Relaxed structures: amorphous SiO2/HfO2 with an oxide layer of 75% Ag and 25% Sc

Each slab has the added oxide between SiO2 below and HfO2 above. Learned potentials melted, quenched and relaxed it. DFT then relaxed only its middle, for up to 12 steps.

A slab (Ag6Hf24O102Sc2Si24), relaxed in r2SCAN:
158
Lattice="10.5 0 0 0 10.5 0 0 0 29" pbc="T T F"
O 5.884 4.93 5.435
O 6.747 2.186 5.522
O 7.482 9.965 5.588
O 4.007 6.961 5.72
O 6.456 7.503 5.733
O 4.28 2.982 5.884
O 2.08 8.963 5.928
O 2.395 1.121 6.004
Si 5.82 3.424 6.091
O 1.711 3.65 6.088
O 1.597 6.34 6.057
Si 5.43 6.338 6.163
Si 7.099 0.85 6.388
Si 2.645 7.499 6.409
O 8.898 7.745 6.446
Si 7.484 8.54 6.399
Si 2.865 2.581 6.524
O 9.919 5.189 6.507
Si 1.023 4.974 6.699
Si 1.762 10.338 6.758
O 0.201 0.15 7.088
O 5.765 0.5 7.288
Si 9.241 6.435 7.336
O 8.332 1.097 7.408
O 6.34 3.605 7.632
O 5.428 6.012 7.778
O 7.07 8.876 7.948
O 7.943 5.783 8.028
O 2.886 7.628 8.014
O 3.097 2.569 8.124
Si 9.657 0.679 8.218
O 2.472 10.2 8.202
O 1.308 4.886 8.301
Si 6.574 5.019 8.415
O 10.321 6.966 8.458
Si 6.027 9.979 8.538
Si 3.154 8.936 8.936
O 10.076 2.051 9.013
O 4.735 9.194 9.066
Si 0.506 5.657 9.474
O 9.488 10.212 9.516
Si 3.196 2.697 9.732
O 6.566 0.285 9.841
O 6.528 4.918 9.991
O 4.374 1.646 10.093
O 10.281 4.334 10.204
Si 0.159 2.743 10.305
O 1.737 2.418 10.379
O 2.607 8.782 10.425
O 3.622 4.095 10.481
Ag 9.468 7.844 10.582
O 1.051 6.508 10.689
Si 5.767 1.278 10.845
Si 9.688 0.14 11.132
O 6.748 2.573 11.081
O 9.939 1.769 11.428
Si 6.717 4.179 11.414
O 0.501 9.81 11.549
Si 2.027 9.338 11.842
O 8.417 10.169 11.959
Si 3.882 4.11 12.119
O 8.065 4.683 12.107
O 2.832 0.15 12.265
O 5.369 0.718 12.315
O 5.44 4.512 12.334
Sc 1.406 6.312 12.645
O 3.609 2.628 12.686
O 2.959 5.135 12.937
Ag 8.172 8.319 12.857
Si 3.909 1.062 13.035
O 2.018 8.187 12.958
Ag 8.057 1.784 13.094
O 10.382 5.289 13.287
Si 8.815 5.035 13.548
O 8.23 6.482 14.061
O 8.445 3.817 14.536
O 3.814 0.833 14.595
O 6.729 8.764 14.581
O 7.71 0.763 15.054
Ag 2.863 4.735 15.186
Ag 3.587 9.037 15.36
Si 6.881 10.015 15.619
Hf 7.514 7.228 15.841
O 6 6.048 15.978
Hf 8.256 2.476 16.105
O 10.191 2.126 16.215
O 6.004 2.647 16.331
Sc 4.133 1.668 16.429
O 5.455 10.346 16.355
O 2.735 3.176 16.762
O 7.561 9.143 16.849
Ag 0.673 6.391 17.088
O 9.093 7.043 17.076
O 2.876 5.847 17.274
O 4.106 8.154 17.538
O 2.437 0.757 17.585
Hf 1.052 2.338 17.591
Hf 4.934 6.195 17.643
O 8.107 3.879 17.666
O 7.732 1.201 17.779
Hf 5.745 9.463 18.235
Hf 6.267 2.836 18.298
O 0.633 4.273 18.339
O 6.523 7.429 18.292
O 4.814 4.231 18.36
O 4.941 1.26 18.473
Hf 8.504 7.846 18.882
Hf 2.738 4.653 18.992
O 9.636 9.473 18.981
O 10.093 2.107 19.069
Hf 9.277 4.115 19.35
Hf 3.191 0.69 19.437
Hf 8.752 0.664 19.421
Hf 2.958 7.893 19.351
O 2.358 2.622 19.626
O 8.757 6.017 19.649
O 4.148 6.277 19.561
O 4.344 9.475 19.643
O 1.69 6.268 19.744
O 7.173 9.634 19.678
O 1.882 9.613 19.763
O 7.574 2.681 19.871
O 0.225 0.86 21.376
O 5.477 0.858 21.378
O 0.221 4.348 21.386
O 5.472 4.347 21.38
O 0.224 7.846 21.375
O 5.475 7.848 21.373
O 2.75 0.851 21.567
O 8 0.854 21.574
O 2.746 4.347 21.58
O 7.997 4.351 21.583
O 2.746 7.844 21.564
O 7.997 7.852 21.571
Hf 1.63 2.598 21.866
Hf 6.882 2.602 21.868
Hf 1.629 6.095 21.865
Hf 6.882 6.1 21.862
Hf 1.634 9.598 21.853
Hf 6.884 9.602 21.861
Hf 4.216 0.847 22.957
Hf 9.469 0.852 22.96
Hf 4.217 4.345 22.963
Hf 9.466 4.35 22.969
Hf 4.215 7.845 22.952
Hf 9.466 7.851 22.958
O 0.258 2.597 23.339
O 5.506 2.599 23.337
O 0.256 6.102 23.337
O 5.505 6.099 23.329
O 0.258 9.602 23.32
O 5.505 9.599 23.325
O 3.066 2.593 23.392
O 8.318 2.6 23.396
O 3.067 6.1 23.389
O 8.316 6.106 23.391
O 3.067 9.595 23.378
O 8.319 9.601 23.389

A slab (Ag6Hf24O102Sc2Si24), relaxed in r2SCAN:
158
Lattice="10.5 0 0 0 10.5 0 0 0 29" pbc="T T F"
O 0.84 8.941 5.372
O 9.098 7.178 5.614
O 3.725 9.862 5.635
O 5.346 7.885 5.691
O 6.382 10.398 5.825
O 1.665 0.791 5.938
O 8.989 4.465 5.876
O 8.192 1.866 6.031
O 2.261 3.598 6.103
O 4.191 5.452 6.067
O 6.791 5.821 6.091
Si 2.143 9.735 6.076
Si 9.937 8.491 6.151
O 8.937 9.77 6.24
Si 5.168 9.394 6.258
Si 8.383 5.905 6.361
Si 7.77 0.373 6.539
Si 5.375 6.476 6.489
Si 1.586 2.216 6.701
Si 9.028 3.075 6.728
O 0.037 2.566 6.907
Si 2.922 4.879 6.895
O 1.899 6.135 7.134
O 2.336 8.826 7.437
O 10.449 7.977 7.605
Si 1.474 7.513 7.913
O 5.347 9.317 7.887
O 8.534 5.994 7.986
O 7.542 0.557 8.135
O 2.355 1.893 8.087
O 5.153 6.781 8.086
O 8.458 3.424 8.226
O 3.437 4.273 8.326
Si 5.214 8.133 9.002
Si 2.932 2.97 9.141
Si 8.52 4.809 9.096
O 1.685 7.132 9.457
Si 7.492 10.405 9.621
O 7.068 4.848 9.832
O 6.474 8.825 9.849
O 3.91 8.354 9.906
O 1.668 3.2 10.13
O 8.637 9.359 10.114
O 4.161 2.572 10.226
O 9.67 4.959 10.207
Si 2.44 8.062 10.528
O 7.129 1.023 10.655
O 1.422 9.305 10.779
Si 7.676 8.211 11.01
Ag 8.768 2.355 11.19
Si 6.655 5.323 11.327
O 6.467 6.945 11.304
O 8.97 7.255 11.299
Si 1.581 2.642 11.652
Si 9.394 5.725 11.654
O 1.786 1.048 11.85
Si 4.532 3.034 11.778
O 5.34 4.466 11.774
O 2.726 7.357 11.944
Si 1.027 10.152 12.114
O 0.153 2.996 12.234
O 7.991 5.01 12.245
O 2.977 3.279 12.373
O 7.372 9.214 12.355
O 9.928 10.385 12.456
O 0.14 5.697 12.61
O 5.275 2.08 12.894
Si 8.431 10.311 13.075
O 7.738 1.265 13.413
Si 2.809 8.143 13.382
O 1.685 9.34 13.355
Ag 2.542 5.127 13.457
O 4.292 8.732 13.623
Si 6.3 1.742 14.172
Ag 0.32 3.463 14.227
Sc 6.122 8.986 14.245
Ag 10.348 6.409 14.504
O 2.402 7.032 14.49
O 8.362 9.511 14.493
O 5.94 0.386 15.074
O 6.416 3.03 15.177
Ag 8.423 3.87 15.4
O 6.222 7.5 15.574
O 0.465 0.076 15.83
Ag 3.866 7.454 16.03
Sc 9.586 9.228 15.985
O 0.004 3.903 16.222
O 10.392 7.432 16.288
O 4.997 5.384 17.254
O 7.915 9.152 17.341
O 5.139 1.9 17.427
O 2.48 2.041 17.394
O 7.585 5.401 17.409
Hf 1.382 0.273 17.482
O 7.667 1.988 17.48
Hf 6.199 3.647 17.523
Hf 6.236 7.065 17.473
O 2.524 8.933 17.455
O 5.298 9.037 17.537
Hf 6.351 0.263 17.686
O 2.032 5.488 17.663
Hf 1.088 3.549 17.756
Hf 1.146 7.377 17.809
O 0.05 9.336 18.205
O 0.081 1.621 18.284
Hf 3.779 1.958 19.013
Hf 8.849 2.131 19.032
O 10.003 3.953 18.978
Hf 3.66 5.445 18.964
Hf 8.719 5.467 19.042
O 10.032 6.987 18.995
Hf 3.854 8.985 19.045
O 4.871 3.74 19.111
O 4.823 7.137 19.092
Hf 8.854 8.822 19.057
O 5.032 0.258 19.295
O 2.452 0.225 19.447
O 7.819 0.219 19.413
O 7.472 3.73 19.432
O 7.505 7.247 19.396
O 2.371 3.669 19.517
O 2.357 7.294 19.537
O 3.504 1.973 21.146
O 8.752 1.984 21.138
O 3.506 5.479 21.145
O 8.756 5.47 21.137
O 3.502 8.975 21.145
O 8.75 8.972 21.137
O 0.978 1.978 21.332
O 6.226 1.977 21.332
O 0.981 5.478 21.337
O 6.229 5.476 21.33
O 0.976 8.977 21.331
O 6.225 8.977 21.333
Hf 2.095 0.227 21.628
Hf 7.342 0.227 21.62
Hf 2.098 3.727 21.628
Hf 7.349 3.727 21.623
Hf 2.097 7.228 21.63
Hf 7.345 7.227 21.62
Hf 4.764 1.975 22.728
Hf 10.011 1.976 22.721
Hf 4.766 5.475 22.726
Hf 10.01 5.474 22.724
Hf 4.76 8.975 22.729
Hf 10.009 8.975 22.721
O 0.659 0.226 23.15
O 3.469 0.225 23.1
O 8.719 0.228 23.086
O 3.475 3.728 23.098
O 8.722 3.729 23.099
O 3.472 7.228 23.101
O 5.914 7.225 23.149
O 8.72 7.224 23.09
O 5.912 0.227 23.152
O 0.663 3.725 23.152
O 5.916 3.726 23.151
O 0.661 7.228 23.153

A slab (Ag6Hf24O102Sc2Si24), relaxed in r2SCAN:
158
Lattice="10.5 0 0 0 10.5 0 0 0 29" pbc="T T F"
O 9.739 0.756 5.409
O 1.187 9.284 5.539
O 9.006 8.667 5.737
O 8.738 3.546 5.836
O 8.251 6.157 5.821
Si 10.173 9.781 5.995
O 3.973 8.956 6.138
O 2.245 6.961 6.196
O 6.047 0.08 6.254
Si 9.345 2.083 6.32
O 5.645 2.652 6.346
O 3.972 4.904 6.345
O 6.487 8.022 6.407
Si 2.411 8.58 6.411
Si 8.047 7.609 6.534
Si 8.325 4.835 6.758
Si 5.438 9.182 6.814
O 3.032 2.526 6.864
O 0.265 2.458 6.986
Si 4.377 3.445 6.977
Si 6.451 1.424 7.058
Si 2.793 5.747 7.124
O 8.058 1.578 7.18
Si 1.647 2.975 7.618
O 1.712 4.614 7.596
O 6.914 4.845 7.605
O 10.213 9.863 7.616
O 9.506 5.06 7.87
O 2.159 9.079 7.947
O 8.411 7.379 8.143
O 3.34 6.514 8.437
O 4.755 3.789 8.538
O 0.404 7.352 8.54
O 5.422 9.258 8.457
O 5.941 1.275 8.591
Si 0.667 8.96 8.56
Si 9.608 6.411 8.769
O 1.731 2.239 9.047
Si 6.05 4.673 8.985
Si 4.316 7.123 9.518
O 5.582 6.146 9.63
Si 5.882 10.477 9.615
O 9.518 2.57 9.718
O 7.027 3.862 9.993
O 0.539 9.611 9.961
O 7.397 10.004 10.081
Si 0.602 2.5 10.218
O 9.569 6.05 10.33
O 3.737 8.111 10.57
Si 8.253 3.022 10.694
O 0.815 4.024 10.747
O 4.996 0.218 10.898
O 0.805 1.331 11.314
O 7.793 1.677 11.404
Si 10.161 4.968 11.41
Si 0.511 10.236 11.425
Si 7.936 0.049 11.541
O 8.891 4.038 11.804
O 9.469 10.083 11.906
Si 2.986 8.379 12.108
O 1.638 9.324 12.151
O 2.591 6.835 12.345
O 0.308 5.678 12.684
O 6.978 10.117 12.738
O 2.638 4.262 12.909
O 3.291 1.522 12.961
Hf 5.024 0.449 13.094
O 4.051 9.026 13.077
Si 1.87 5.668 13.242
O 5.876 2.295 13.565
Si 2.77 2.821 13.751
O 1.277 2.637 14.35
Ag 7.815 0.809 14.466
Ag 7.773 5.521 14.467
O 1.842 6.097 14.782
Si 5.485 3.079 14.949
Ag 4.042 5.761 14.933
O 3.823 3.101 14.959
Ag 10.285 7.212 15.023
O 5.857 4.666 15.135
O 5.417 10.386 15.074
Ag 4.068 8.428 15.348
Ag 6.944 8.624 15.389
O 9.492 4.696 15.586
O 9.191 1.582 15.831
Hf 0.036 3.052 15.794
O 6.161 2.25 16.158
O 8.314 7.189 16.217
Hf 5.521 0.639 17.198
O 3.889 6.991 17.218
O 0.701 4.341 17.347
O 3.83 1.706 17.431
O 0.675 1.805 17.364
Hf 9.254 5.82 17.443
O 0.577 6.915 17.406
O 0.49 9.731 17.409
O 3.928 9.715 17.359
O 7.515 10.156 17.419
O 3.904 4.469 17.507
O 7.455 4.778 17.543
Hf 9.422 0.523 17.576
Sc 5.595 5.633 17.596
Hf 2.276 5.813 17.796
Sc 2.265 0.539 17.908
O 5.969 7.371 18.628
O 5.952 2.053 18.785
O 9.094 2.125 18.768
Hf 4.035 3.067 18.934
O 9.053 7.388 18.852
Hf 0.486 8.372 18.909
Hf 4.067 8.418 18.872
Hf 7.47 8.703 18.945
Hf 0.562 3.154 19.011
Hf 7.461 3.388 18.988
O 2.31 7.266 19.197
O 2.242 2.037 19.346
O 9.34 4.614 19.344
O 2.173 4.581 19.43
O 5.689 4.563 19.416
O 2.244 9.736 19.423
O 5.686 9.817 19.366
O 9.284 9.874 19.393
O 4.008 8.677 21.05
O 0.473 3.425 21.054
O 3.998 3.425 21.057
O 7.486 3.423 21.06
O 0.488 8.675 21.052
O 7.498 8.674 21.055
O 0.489 0.703 21.245
O 3.993 0.704 21.243
O 7.492 0.704 21.252
O 0.49 5.951 21.252
O 3.996 5.952 21.253
O 7.492 5.953 21.258
Hf 2.241 4.844 21.537
Hf 5.744 4.839 21.546
Hf 9.238 4.838 21.543
Hf 2.242 10.094 21.53
Hf 5.744 10.09 21.533
Hf 9.24 10.089 21.536
Hf 0.485 2.176 22.637
Hf 3.99 2.175 22.638
Hf 7.488 2.176 22.645
Hf 0.494 7.428 22.638
Hf 3.999 7.43 22.637
Hf 7.496 7.43 22.644
O 2.232 3.475 23.004
O 5.738 3.472 23.022
O 9.232 3.473 23.021
O 2.249 8.728 23.001
O 5.749 8.726 23.013
O 9.245 8.725 23.015
O 2.239 1.035 23.055
O 5.735 1.03 23.061
O 9.241 1.03 23.063
O 2.245 6.288 23.061
O 5.743 6.284 23.069
O 9.247 6.282 23.067

A slab (Ag6Hf24O102Sc2Si24), relaxed in r2SCAN:
158
Lattice="10.5 0 0 0 10.5 0 0 0 28" pbc="T T F"
O 8.508 2.124 5.138
O 8 7.351 5.149
O 0.157 7.94 5.105
O 2.84 7.321 5.188
O 0.565 1.267 5.293
O 2.162 9.77 5.302
O 5.884 2.443 5.378
O 5.411 6.386 5.353
O 3.276 1.653 5.509
O 7.429 4.682 5.506
O 9.048 9.944 5.504
Si 1.643 8.293 5.685
Si 9.534 1 5.771
Si 7.337 3.072 5.811
Si 6.974 6.236 5.824
Si 9.2 8.319 5.755
Si 1.981 0.748 5.918
Si 3.934 6.487 6.047
Si 4.66 1.943 6.327
O 3.195 5.057 6.272
O 4.979 0.571 7.143
O 1.437 8.235 7.282
O 9.583 1.3 7.374
O 7.467 2.858 7.419
O 4.41 3.12 7.416
O 7.012 6.582 7.426
O 9.196 7.953 7.358
O 4.149 7.168 7.489
O 1.915 0.639 7.563
Si 3.121 4.091 7.56
O 1.792 3.168 7.692
O 7.395 0.229 7.989
Si 8.22 1.629 8.178
Si 5.835 0.018 8.396
Si 8.152 7.243 8.386
Si 1.863 1.843 8.655
O 3.126 4.953 8.912
Si 4.2 7.867 8.92
O 5.295 9.079 8.86
O 8.886 6.048 9.23
O 7.855 8.376 9.494
O 5.681 1.149 9.59
O 3.202 1.928 9.555
O 2.864 8.518 9.625
O 0.739 1.728 9.796
O 8.402 1.819 9.823
O 4.787 6.652 9.926
O 0.045 8.898 10.111
Si 4.061 5.209 10.166
Si 4.595 2.087 10.317
O 4.929 3.781 10.348
Si 8.988 8.743 10.591
Si 1.612 8.846 10.603
O 0.604 5.792 10.732
Si 9.477 5.9 10.729
Ag 6.931 4.213 11.042
Si 8.525 1.167 11.328
Si 1.043 1.321 11.344
O 8.358 10.038 11.318
O 1.78 10.33 11.319
O 3.151 5.374 11.494
O 9.045 7.36 11.505
O 8.882 4.698 11.557
O 4.499 1.601 11.826
Si 1.739 6.126 11.845
O 1.825 7.763 11.828
O 10.025 1.311 11.955
O 1.847 2.335 12.28
O 7.525 1.841 12.424
Ag 3.876 10.101 12.649
Ag 10.362 3.615 12.958
Sc 3.586 2.683 13.304
O 1.374 5.533 13.279
O 5.571 3.402 13.466
Ag 9.526 7.254 13.623
Si 6.961 2.64 13.771
O 8.065 3.814 14.126
O 3.58 1.257 14.731
Ag 5.226 5.251 14.753
O 3.058 3.815 14.918
O 6.873 1.709 15.099
Ag 2.757 9.724 15.139
O 0.415 7.15 15.189
Hf 1.638 5.349 15.264
O 10.22 4.474 15.414
Si 8.608 4.652 15.41
O 7.926 6.127 15.548
O 3.222 6.628 15.456
Hf 3.511 2.287 16.426
O 8.153 3.808 16.778
O 5.265 3.398 16.871
O 5.475 6.113 16.936
O 8.81 8.77 16.917
O 9.018 1.249 17.037
O 1.801 3.484 16.985
Hf 0.101 7.64 17.026
O 5.494 8.569 16.968
O 1.966 8.661 16.971
Hf 6.869 2.03 17.078
O 2 0.988 17.191
Hf 3.751 7.385 17.17
Hf 7.237 7.222 17.271
O 4.921 0.944 17.355
O 1.382 6.056 17.367
Hf 0.282 2.039 17.496
O 9.234 6.329 17.835
O 7.126 0.598 18.538
Hf 5.314 4.697 18.453
Hf 5.468 9.874 18.489
Hf 8.887 10.089 18.472
Hf 2.021 4.65 18.609
Hf 8.622 4.652 18.61
O 3.629 5.944 18.636
Sc 1.788 9.914 18.574
O 7.01 5.864 18.808
O 0.125 0.719 18.926
O 0.028 3.591 18.908
O 0.109 8.674 18.947
O 3.659 8.882 18.947
O 7.01 3.304 18.968
O 3.604 3.395 18.996
O 7.166 8.607 18.977
O 1.842 4.575 20.658
O 5.339 4.582 20.655
O 8.841 4.576 20.653
O 1.843 9.824 20.657
O 5.34 9.831 20.653
O 8.838 9.827 20.654
O 1.84 2.046 20.849
O 8.841 2.05 20.849
O 5.34 2.054 20.848
O 8.84 7.299 20.844
O 1.84 7.296 20.851
O 5.34 7.304 20.854
Hf 0.091 3.163 21.139
Hf 3.589 3.167 21.139
Hf 7.091 3.168 21.136
Hf 0.091 8.413 21.136
Hf 3.589 8.416 21.141
Hf 7.091 8.418 21.137
Hf 1.84 0.577 22.241
Hf 5.34 0.581 22.238
Hf 8.839 0.578 22.239
Hf 1.839 5.827 22.242
Hf 5.339 5.83 22.242
Hf 8.84 5.829 22.236
O 0.09 4.533 22.61
O 3.591 4.535 22.614
O 7.09 4.535 22.61
O 0.088 9.783 22.608
O 3.591 9.785 22.614
O 7.09 9.786 22.612
O 0.09 1.725 22.668
O 3.589 1.726 22.665
O 7.089 1.728 22.663
O 0.087 6.976 22.665
O 3.588 6.976 22.669
O 7.093 6.978 22.664

A slab (Ag6Hf24O102Sc2Si24), relaxed in r2SCAN:
158
Lattice="10.5 0 0 0 10.5 0 0 0 29" pbc="T T F"
O 2.934 7.616 5.242
O 2.021 5.082 5.395
O 2.283 10.496 5.61
O 10.009 3.853 5.761
O 4.697 5.555 5.8
Si 3.159 6.142 5.926
O 1.854 2.555 6.015
O 7.084 4.106 6.016
Si 2.674 8.983 6.124
Si 1.091 3.98 6.194
O 6.705 0.15 6.374
Si 2.622 1.268 6.594
O 4.266 1.364 6.581
Si 8.585 3.684 6.607
O 9.384 10.019 6.57
Si 6.032 5.204 6.69
O 4.204 9.258 6.701
O 6.965 6.523 6.943
Si 5.177 0.056 6.98
O 8.49 2.088 6.951
O 1.292 8.655 6.955
Si 8.154 0.487 7.101
O 9.471 7.399 7.173
Si 10.236 8.835 7.366
O 2.877 6.383 7.513
O 1.141 4.42 7.76
O 8.774 4.814 7.787
Si 8.352 6.4 7.806
O 2.164 1.002 8.153
O 5.543 4.683 8.163
O 5.476 10.496 8.543
Si 2.068 5.465 8.576
O 8.065 0.122 8.68
O 10.206 9.215 8.947
Ag 6.27 8.238 8.981
O 3.191 4.551 9.319
O 7.95 6.819 9.268
Ag 10.246 3.591 9.385
Si 4.719 5.022 9.533
O 1 6.165 9.492
O 6.777 2.277 9.646
Si 2.797 1.109 9.651
O 4.258 1.786 9.715
Si 5.705 1.05 9.788
Si 9.04 9.932 9.832
O 4.598 6.59 10.088
O 2.862 10.091 10.223
O 1.966 2.03 10.697
O 8.117 8.937 10.697
O 5.393 4.229 10.752
O 7.989 4.455 10.84
O 9.696 0.493 10.87
Si 6.804 3.399 10.865
Ag 1.061 7.651 10.926
O 6.009 0.167 11.089
O 9.978 3.004 11.448
Si 4.658 7.045 11.677
Si 2.919 9.701 11.81
Hf 9.596 5.014 11.952
O 6.252 7.202 11.984
Si 7.72 7.97 11.969
O 4.039 8.52 11.963
Si 9.943 1.548 12.127
O 6.643 2.548 12.231
O 1.113 5.304 12.208
Si 2.258 1.967 12.319
O 8.886 6.907 12.283
O 1.505 9.179 12.353
O 3.276 0.666 12.578
O 3.82 5.897 12.567
Hf 6.938 0.607 12.819
O 0.856 1.466 12.949
O 2.826 3.39 12.907
Si 2.429 5.03 13.079
O 7.653 9.116 13.149
O 8.808 1.265 13.247
Ag 5.418 4.207 13.448
O 9.215 4.345 13.701
O 5.74 0.487 14.314
Ag 9.343 8.567 14.389
Ag 1.778 8.926 14.478
O 2.14 5.418 14.625
O 6.84 3.46 15.037
Hf 8.948 3.499 15.378
Hf 4.344 0.359 15.631
O 0.116 2.413 15.792
O 0.159 7.911 15.935
O 3.534 9.022 15.884
O 2.576 1.215 16.021
Sc 0.971 6.077 16.084
O 9.634 5.127 16.235
Si 6.134 3.589 16.5
O 5.145 2.268 16.695
O 5.175 4.892 16.75
Si 1.235 1.82 16.788
O 7.567 3.759 17.339
O 4.998 10.396 17.482
O 2.752 6.754 17.741
Sc 9.82 8.112 17.715
O 0.567 0.697 17.791
O 2.15 2.872 17.782
Hf 3.783 8.726 17.852
O 0.244 6.366 18.044
O 10.172 3.382 18.293
Hf 9.075 4.941 18.33
O 8.238 7.002 18.333
O 5.316 7.351 18.262
Hf 3.988 1.66 18.362
Hf 4.372 5.514 18.448
O 2.851 10.312 18.62
O 5 3.597 19.032
O 0.525 8.632 19.259
O 7.323 9.408 19.548
Hf 1.105 3.356 19.62
Hf 1.56 6.799 19.574
Hf 6.793 7.53 19.589
Hf 1.096 0.083 19.659
O 2.776 5.059 19.747
O 3.339 8.095 19.95
O 5.038 1.278 20.022
O 2.539 1.809 19.969
O 7.958 4.575 20.047
O 0.083 5.165 20.18
O 10.474 1.705 20.308
Hf 6.241 3.663 20.619
O 5.397 5.724 20.558
Hf 6.356 0.032 20.907
O 7.306 1.951 21.064
O 7.891 6.95 21.232
O 5.837 8.375 21.465
O 2.31 10.183 21.463
O 1.945 3.539 21.588
O 2.164 6.799 21.603
O 10.321 10.158 21.587
Hf 3.521 1.547 21.725
Hf 9.16 5.227 21.843
O 10.206 7.017 21.841
Hf 9.127 1.404 21.877
O 4.569 3.365 21.878
Hf 3.464 5.16 21.902
Hf 3.752 8.584 21.912
O 4.748 0.008 22.15
O 9.816 3.323 22.082
Hf 8.823 8.527 22.248
O 7.82 10.32 22.246
O 7.251 4.739 22.622
Hf 6.377 6.603 22.701
O 4.382 6.75 22.963
Hf 1.128 10.257 23.176
Hf 0.952 3.372 23.282
Hf 1.067 6.91 23.302
O 2.34 1.588 23.388
O 2.421 8.635 23.542
O 10.336 1.407 23.57
O 2.333 5.014 23.611
O 10.357 5.197 23.623
O 7.653 7.73 23.653
O 10.394 8.667 23.727

A slab (Ag6Hf24O102Sc2Si24), relaxed in r2SCAN:
158
Lattice="10.5 0 0 0 10.5 0 0 0 29" pbc="T T F"
O 0.076 7.246 5.358
O 2.615 6.814 5.534
O 3.907 4.44 5.939
O 7.717 6.801 5.888
O 5.443 2.107 6.025
O 1.752 9.341 6
O 6.523 4.466 6.076
Si 1.427 7.761 6.11
O 3.986 0.092 6.185
O 5.176 6.732 6.177
Si 9.23 7.217 6.288
Si 3.738 6.014 6.367
O 6.92 10.473 6.37
Si 5.208 3.607 6.502
O 9.103 8.836 6.473
Si 6.545 5.991 6.644
Si 5.449 0.635 6.704
Si 2.524 10.424 6.932
Si 8.323 10.082 7.141
O 1.488 1.186 7.158
O 9.348 0.839 7.343
O 9.539 5.99 7.332
O 10.342 3.313 7.372
O 1.266 7.563 7.727
Si 0.108 1.765 7.852
O 3.376 6.123 7.952
O 5.057 3.62 8.118
Si 10.142 4.735 8.152
O 5.37 0.556 8.324
O 6.45 5.825 8.294
O 2.964 9.984 8.451
O 7.96 9.428 8.568
Si 2.001 6.512 8.723
O 1.083 5.178 8.763
Si 5.653 4.68 9.182
Si 4.172 0.146 9.329
O 0.819 2.082 9.324
O 9.086 4.425 9.377
O 3.421 1.365 10.098
O 6.422 3.649 10.149
O 4.459 5.291 10.101
Si 8.665 9.521 10.083
O 2.212 7.179 10.154
O 9.492 0.419 10.307
O 9.629 8.184 10.316
O 4.713 9.517 10.321
Si 2.003 2.071 10.456
O 2.562 3.557 10.914
Si 9.134 4.378 10.998
O 7.643 9.5 11.347
Si 3.702 4.623 11.366
O 10.121 5.621 11.383
O 9.733 2.953 11.487
Si 10.011 1.307 11.63
Si 9.902 7.221 11.619
O 1.179 1.321 11.658
Si 6.511 3.626 11.773
Si 2.338 7.276 11.762
O 7.792 4.656 11.897
Si 4.768 9.097 11.896
O 5.866 7.86 12.08
O 2.966 5.814 12.217
O 5.016 4.212 12.327
O 0.833 7.58 12.337
O 3.304 8.443 12.252
O 6.802 2.233 12.405
O 8.582 7.359 12.546
Si 7.327 8.413 12.543
O 5.184 10.338 12.78
O 9.353 0.758 12.963
Ag 3.917 1.543 13.392
Ag 0.707 3.838 13.509
Sc 7.204 0.77 13.676
O 2.838 3.434 13.767
O 7.27 9.002 14.044
Sc 4.064 5.012 14.373
O 5.73 1.199 14.945
Ag 0.472 6.407 14.931
O 5.297 6.674 14.942
Ag 10.406 1.516 14.957
O 2.646 6.256 15.03
O 8.21 1.592 15.316
Ag 2.313 2.575 15.584
Hf 7.001 7.42 15.718
O 9.079 7.595 15.742
O 3.586 9.6 15.718
O 4.57 4.035 15.931
Hf 3.624 7.569 16.155
Hf 5.276 0.044 16.347
O 1.535 8.329 16.413
Ag 0.044 3.912 16.546
O 5.916 8.659 16.655
Si 7.88 1.904 16.879
O 1.371 1.388 16.987
O 6.945 3.163 17.227
O 7.025 6.114 17.33
Hf 10.209 8.072 17.297
Hf 2.256 10.068 17.372
O 7.12 0.513 17.491
O 3.987 0.851 17.58
O 9.303 2.074 17.624
Hf 5.479 4.499 17.568
O 4.206 6.253 17.583
O 0.232 6.191 17.68
O 0.347 9.865 18.113
O 3.361 8.609 18.287
O 8.502 8.375 18.537
O 4.403 3.437 18.823
Hf 0.205 1.37 18.936
O 0.713 3.376 18.938
Hf 7.427 6.762 19.264
Hf 7.346 9.993 19.27
Hf 4.042 1.666 19.407
Hf 0.544 5.234 19.366
Hf 4.131 7.166 19.388
O 6.048 8.319 19.462
O 2.187 0.767 19.613
O 5.706 5.743 19.742
O 9.065 0.44 19.831
O 5.685 0.568 19.846
O 9.114 5.715 19.846
O 2.352 5.964 19.825
O 7.45 1.85 21.491
O 0.454 1.855 21.493
O 3.944 1.854 21.493
O 0.457 7.102 21.474
O 3.94 7.102 21.475
O 7.45 7.096 21.472
O 0.452 4.572 21.686
O 3.952 4.573 21.686
O 7.452 4.567 21.677
O 0.455 9.826 21.676
O 3.95 9.827 21.676
O 7.452 9.822 21.669
Hf 2.202 0.446 21.973
Hf 5.702 0.44 21.968
Hf 9.203 0.44 21.969
Hf 2.201 5.69 21.965
Hf 5.702 5.684 21.96
Hf 9.202 5.683 21.96
Hf 0.452 3.103 23.08
Hf 3.952 3.103 23.079
Hf 7.452 3.101 23.076
Hf 0.454 8.35 23.061
Hf 7.452 8.348 23.055
Hf 3.95 8.351 23.061
O 5.702 1.804 23.446
O 9.202 1.802 23.448
O 2.2 7.057 23.439
O 5.7 7.055 23.426
O 9.203 7.052 23.428
O 2.201 1.807 23.456
O 5.705 4.249 23.498
O 9.198 4.248 23.497
O 2.202 4.252 23.499
O 2.202 9.5 23.492
O 5.704 9.495 23.488
O 9.201 9.493 23.486
